Relaxed structures from a DFT study of SiFN(CH3)2 adsorbed on Si-terminated Mo3Si(110)

They can include metastable forms and reference structures, such as a clean host or a free molecule. Learned potentials proposed many of the starting structures, and made any amorphous part.

A slab (C2FH6Mo48NSi25), relaxed in rev-vdW-DF2 with the first 32 atoms held:
83
Lattice="11.9807 0 0 -3.9936 11.2955 0 0 0 25" pbc="T T F"
Si 5.99 0 6
Si 9.984 1.412 6
Si 1.997 2.824 6
Si 5.99 4.236 6
Si -1.997 5.648 6
Si 1.997 7.06 6
Si 5.99 8.472 6
Si -1.997 9.884 6
Mo 0.499 0.706 6.865
Mo 3.494 0.706 6.865
Mo -0.499 3.53 6.865
Mo 8.486 3.53 6.865
Mo 4.493 6.354 6.865
Mo 7.488 6.354 6.865
Mo 0.499 9.178 6.865
Mo 3.494 9.178 6.865
Mo 7.987 0.706 7.729
Mo 5.99 2.118 7.729
Mo 3.994 3.53 7.729
Mo 1.997 4.942 7.729
Mo 0 6.354 7.729
Mo -1.997 7.766 7.729
Mo 7.987 9.178 7.729
Mo 5.99 10.589 7.729
Mo 1.498 2.118 8.594
Mo 10.483 2.118 8.594
Mo 6.489 4.942 8.594
Mo 9.485 4.942 8.594
Mo 2.496 7.766 8.594
Mo 5.491 7.766 8.594
Mo -1.498 10.589 8.594
Mo 1.498 10.589 8.594
Si 0.008 0.006 9.429
Si 3.985 1.408 9.441
Si 7.986 2.836 9.437
Si 0.002 4.221 9.437
Si 3.998 5.645 9.432
Si 7.981 7.05 9.426
Si 0.013 8.482 9.44
Si 3.977 9.871 9.442
Mo 9.42 0.617 10.312
Mo 6.519 0.805 10.325
Mo 5.412 3.444 10.327
Mo 1.463 6.26 10.318
Mo -1.429 6.44 10.318
Mo -2.553 9.092 10.318
Mo 6.548 9.262 10.315
Mo 2.576 3.597 10.355
Mo 1.997 0.694 11.15
Mo -0.029 2.095 11.132
Mo 7.996 4.955 11.141
Mo 5.991 6.362 11.148
Mo 9.978 3.53 11.151
Mo 3.992 7.764 11.167
Mo 1.993 9.171 11.16
Mo -0.002 10.589 11.17
Mo 7.543 2.206 12.089
Mo 0.42 4.878 12.069
Mo 8.438 7.698 12.099
Mo -0.445 7.825 12.114
Mo 4.45 10.531 12.109
Mo 7.531 10.651 12.103
Mo 4.421 1.999 12.25
Mo 3.626 5.062 12.218
Si 6.054 0.051 12.69
Si 9.931 1.347 12.684
Si 1.912 2.835 12.676
Si 5.988 4.189 12.652
Si -1.958 5.715 12.689
Si 1.952 6.99 12.708
Si 6.036 8.537 12.686
Si -2.044 9.812 12.688
Si 3.345 3.792 14.301
H 2.585 0.976 14.643
N 4.294 2.257 14.602
H 6.106 3.284 15.075
H 4.111 0.225 15.181
C 3.51 1.148 15.207
H 6.135 1.53 15.383
C 5.508 2.434 15.434
F 2.755 4.158 15.774
H 3.258 1.385 16.255
H 5.218 2.618 16.482

A slab (C2FH6Mo48NSi25), relaxed in rev-vdW-DF2 with the first 32 atoms held:
83
Lattice="11.9807 0 0 -3.9936 11.2955 0 0 0 25" pbc="T T F"
Si 5.99 0 6
Si 9.984 1.412 6
Si 1.997 2.824 6
Si 5.99 4.236 6
Si -1.997 5.648 6
Si 1.997 7.06 6
Si 5.99 8.472 6
Si -1.997 9.884 6
Mo 0.499 0.706 6.865
Mo 3.494 0.706 6.865
Mo -0.499 3.53 6.865
Mo 8.486 3.53 6.865
Mo 4.493 6.354 6.865
Mo 7.488 6.354 6.865
Mo 0.499 9.178 6.865
Mo 3.494 9.178 6.865
Mo 7.987 0.706 7.729
Mo 5.99 2.118 7.729
Mo 3.994 3.53 7.729
Mo 1.997 4.942 7.729
Mo 0 6.354 7.729
Mo -1.997 7.766 7.729
Mo 7.987 9.178 7.729
Mo 5.99 10.589 7.729
Mo 1.498 2.118 8.594
Mo 10.483 2.118 8.594
Mo 6.489 4.942 8.594
Mo 9.485 4.942 8.594
Mo 2.496 7.766 8.594
Mo 5.491 7.766 8.594
Mo -1.498 10.589 8.594
Mo 1.498 10.589 8.594
Si 0.009 0.009 9.426
Si 3.988 1.402 9.433
Si 8 2.836 9.442
Si -0.012 4.223 9.439
Si 4.001 5.659 9.428
Si 7.981 7.056 9.437
Si 0.007 8.489 9.437
Si 3.989 9.871 9.438
Mo 9.433 0.618 10.32
Mo 6.552 0.788 10.317
Mo 5.435 3.441 10.32
Mo 2.559 3.615 10.316
Mo 1.436 6.266 10.315
Mo -1.456 6.444 10.314
Mo -2.563 9.104 10.338
Mo 6.548 9.249 10.318
Mo 5.989 6.343 11.144
Mo 3.986 7.755 11.149
Mo 2.002 0.714 11.153
Mo -0.001 2.123 11.164
Mo 9.985 3.535 11.165
Mo 7.987 4.939 11.174
Mo 2.003 9.175 11.158
Mo 0.017 10.601 11.158
Mo 4.453 2.061 12.111
Mo 7.541 2.174 12.116
Mo 0.442 4.878 12.107
Mo 3.543 5.005 12.107
Mo -0.436 7.828 12.07
Mo 4.447 10.516 12.103
Mo 7.587 10.717 12.122
Mo 8.409 7.695 12.178
Si 6.048 0.068 12.692
Si 9.944 1.349 12.71
Si 2.046 2.902 12.683
Si 5.949 4.174 12.691
Si -1.955 5.727 12.704
Si 1.954 6.991 12.682
Si 5.991 8.509 12.678
Si -1.926 9.904 12.729
Si 8.066 9.293 14.134
N -2.154 9.897 14.647
H 1.179 0.613 14.741
H -1.305 7.975 14.931
H 2.88 0.357 15.247
C -2.134 11.238 15.282
C -1.274 8.971 15.397
H -0.238 9.348 15.389
F 7.419 9.123 15.621
H -2.46 11.152 16.33
H -1.624 8.888 16.438

A slab (C2FH6Mo48NSi25), relaxed in rev-vdW-DF2 with the first 32 atoms held:
83
Lattice="11.9807 0 0 -3.9936 11.2955 0 0 0 25" pbc="T T F"
Si 5.99 0 6
Si 9.984 1.412 6
Si 1.997 2.824 6
Si 5.99 4.236 6
Si -1.997 5.648 6
Si 1.997 7.06 6
Si 5.99 8.472 6
Si -1.997 9.884 6
Mo 0.499 0.706 6.865
Mo 3.494 0.706 6.865
Mo -0.499 3.53 6.865
Mo 8.486 3.53 6.865
Mo 4.493 6.354 6.865
Mo 7.488 6.354 6.865
Mo 0.499 9.178 6.865
Mo 3.494 9.178 6.865
Mo 7.987 0.706 7.729
Mo 5.99 2.118 7.729
Mo 3.994 3.53 7.729
Mo 1.997 4.942 7.729
Mo 0 6.354 7.729
Mo -1.997 7.766 7.729
Mo 7.987 9.178 7.729
Mo 5.99 10.589 7.729
Mo 1.498 2.118 8.594
Mo 10.483 2.118 8.594
Mo 6.489 4.942 8.594
Mo 9.485 4.942 8.594
Mo 2.496 7.766 8.594
Mo 5.491 7.766 8.594
Mo -1.498 10.589 8.594
Mo 1.498 10.589 8.594
Si 0.012 0.006 9.444
Si 3.985 1.391 9.439
Si 7.997 2.842 9.44
Si 0.002 4.24 9.445
Si 4.003 5.655 9.432
Si 7.976 7.047 9.439
Si 0.006 8.485 9.435
Si 3.982 9.874 9.438
Mo 9.449 0.645 10.271
Mo 6.56 0.786 10.314
Mo 5.431 3.442 10.306
Mo 2.561 3.597 10.313
Mo -1.445 6.441 10.317
Mo -2.561 9.093 10.315
Mo 6.528 9.264 10.335
Mo 1.457 6.293 10.376
Mo 4.006 7.76 11.116
Mo 1.986 9.182 11.129
Mo 1.987 0.701 11.166
Mo 0.003 2.125 11.165
Mo 9.995 3.539 11.164
Mo 7.992 4.942 11.165
Mo 5.995 6.352 11.152
Mo -0.01 10.588 11.164
Mo 4.445 2.051 12.11
Mo 7.546 2.176 12.09
Mo 0.439 4.851 12.094
Mo 3.538 4.975 12.081
Mo 8.42 7.706 12.11
Mo -0.459 7.822 12.096
Mo 4.385 10.47 12.089
Mo 7.499 10.618 12.107
Si 6.032 0.074 12.688
Si 9.928 1.322 12.665
Si 2.043 2.88 12.698
Si 5.953 4.15 12.668
Si -1.957 5.721 12.698
Si -2.055 9.811 12.69
Si 1.991 7.005 12.799
Si 5.996 8.482 12.814
Si 3.469 8.818 13.713
H 4.712 6.091 14.373
N 5.086 8.169 14.541
C 5.108 6.805 15.108
F 2.649 9.13 15.102
H 5.52 10.151 15.181
H 6.143 6.515 15.354
C 5.56 9.127 15.577
H 6.601 8.888 15.846
H 4.489 6.77 16.018
H 4.918 9.056 16.467

A slab (C2FH6Mo48NSi25), relaxed in rev-vdW-DF2 with the first 32 atoms held:
83
Lattice="11.9807 0 0 -3.9936 11.2955 0 0 0 25" pbc="T T F"
Si 5.99 0 6
Si 9.984 1.412 6
Si 1.997 2.824 6
Si 5.99 4.236 6
Si -1.997 5.648 6
Si 1.997 7.06 6
Si 5.99 8.472 6
Si -1.997 9.884 6
Mo 0.499 0.706 6.865
Mo 3.494 0.706 6.865
Mo -0.499 3.53 6.865
Mo 8.486 3.53 6.865
Mo 4.493 6.354 6.865
Mo 7.488 6.354 6.865
Mo 0.499 9.178 6.865
Mo 3.494 9.178 6.865
Mo 7.987 0.706 7.729
Mo 5.99 2.118 7.729
Mo 3.994 3.53 7.729
Mo 1.997 4.942 7.729
Mo 0 6.354 7.729
Mo -1.997 7.766 7.729
Mo 7.987 9.178 7.729
Mo 5.99 10.589 7.729
Mo 1.498 2.118 8.594
Mo 10.483 2.118 8.594
Mo 6.489 4.942 8.594
Mo 9.485 4.942 8.594
Mo 2.496 7.766 8.594
Mo 5.491 7.766 8.594
Mo -1.498 10.589 8.594
Mo 1.498 10.589 8.594
Si 0.01 0.012 9.435
Si 3.993 1.395 9.443
Si 7.994 2.832 9.437
Si -0.01 4.222 9.431
Si 4.004 5.661 9.435
Si 7.973 7.053 9.441
Si 0.007 8.485 9.433
Si 3.989 9.879 9.443
Mo 9.431 0.624 10.302
Mo 6.563 0.763 10.333
Mo 5.43 3.443 10.318
Mo 2.56 3.612 10.315
Mo 1.433 6.262 10.315
Mo -1.44 6.441 10.316
Mo -2.559 9.093 10.319
Mo 6.521 9.272 10.322
Mo 2.005 0.71 11.16
Mo 0.005 2.125 11.156
Mo 9.989 3.535 11.158
Mo 7.988 4.953 11.158
Mo 5.989 6.359 11.165
Mo 3.986 7.76 11.159
Mo 1.992 9.163 11.151
Mo -0.002 10.581 11.163
Mo 4.455 2.06 12.118
Mo 7.559 2.222 12.062
Mo 0.448 4.869 12.097
Mo 3.537 5.002 12.107
Mo 8.434 7.71 12.113
Mo -0.459 7.827 12.109
Mo 7.552 10.676 12.073
Mo 4.409 10.479 12.241
Si 6.011 0.062 12.706
Si 9.934 1.329 12.663
Si 2.048 2.887 12.687
Si 5.946 4.177 12.688
Si -1.955 5.718 12.686
Si 1.945 6.99 12.678
Si 6.035 8.547 12.704
Si -2.042 9.823 12.689
Si 3.968 10.86 14.598
H 3.742 8.111 14.701
F 8.032 1.008 15.347
C 3.435 8.395 15.718
H 2.398 8.047 15.88
N 3.532 9.837 15.894
H 4.09 7.871 16.436
C 3.179 10.277 17.239
H 7.259 0.07 17.326
H 2.142 9.982 17.478
H 3.845 9.807 17.983

A slab (C2FH6Mo48NSi25), relaxed in rev-vdW-DF2 with the first 32 atoms held:
83
Lattice="11.9807 0 0 -3.9936 11.2955 0 0 0 25" pbc="T T F"
Si 5.99 0 6
Si 9.984 1.412 6
Si 1.997 2.824 6
Si 5.99 4.236 6
Si -1.997 5.648 6
Si 1.997 7.06 6
Si 5.99 8.472 6
Si -1.997 9.884 6
Mo 0.499 0.706 6.865
Mo 3.494 0.706 6.865
Mo -0.499 3.53 6.865
Mo 8.486 3.53 6.865
Mo 4.493 6.354 6.865
Mo 7.488 6.354 6.865
Mo 0.499 9.178 6.865
Mo 3.494 9.178 6.865
Mo 7.987 0.706 7.729
Mo 5.99 2.118 7.729
Mo 3.994 3.53 7.729
Mo 1.997 4.942 7.729
Mo 0 6.354 7.729
Mo -1.997 7.766 7.729
Mo 7.987 9.178 7.729
Mo 5.99 10.589 7.729
Mo 1.498 2.118 8.594
Mo 10.483 2.118 8.594
Mo 6.489 4.942 8.594
Mo 9.485 4.942 8.594
Mo 2.496 7.766 8.594
Mo 5.491 7.766 8.594
Mo -1.498 10.589 8.594
Mo 1.498 10.589 8.594
Si 3.985 1.399 9.445
Si 7.998 2.833 9.431
Si -0.017 4.221 9.441
Si 3.99 5.655 9.418
Si 7.988 7.056 9.438
Si 0.014 8.485 9.442
Si 3.988 9.867 9.444
Si 7.983 11.293 9.457
Mo 9.42 0.623 10.312
Mo 6.545 0.792 10.317
Mo 5.427 3.446 10.328
Mo 2.546 3.606 10.313
Mo 1.43 6.264 10.315
Mo -1.456 6.444 10.314
Mo -2.531 9.115 10.29
Mo 6.555 9.211 10.38
Mo 7.974 4.925 11.128
Mo 5.964 6.329 11.099
Mo 3.972 7.742 11.139
Mo 2.006 0.712 11.17
Mo 0 2.115 11.165
Mo 9.978 3.525 11.167
Mo 1.995 9.184 11.164
Mo 0.005 10.606 11.173
Mo 4.486 2.115 12.124
Mo 7.515 2.202 12.098
Mo 0.454 4.879 12.112
Mo 3.541 4.997 12.074
Mo 8.397 7.606 12.103
Mo -0.446 7.843 12.086
Mo 4.446 10.536 12.103
Mo 7.558 10.667 12.08
Si 6.039 0.075 12.696
Si 9.931 1.343 12.687
Si 2.044 2.892 12.693
Si -1.944 5.718 12.69
Si 1.948 6.995 12.682
Si -2.059 9.787 12.688
Si 5.999 4.286 12.782
Si 5.947 8.504 12.793
Si 7.211 6.881 14.109
N 6.404 5.193 14.509
H 8.283 4.218 14.739
H 4.445 6.002 14.697
C 7.355 4.367 15.311
C 5.146 5.388 15.286
H 6.898 3.384 15.505
H 4.686 4.409 15.486
F 7.366 7.338 15.672
H 5.364 5.9 16.235
H 7.581 4.865 16.265
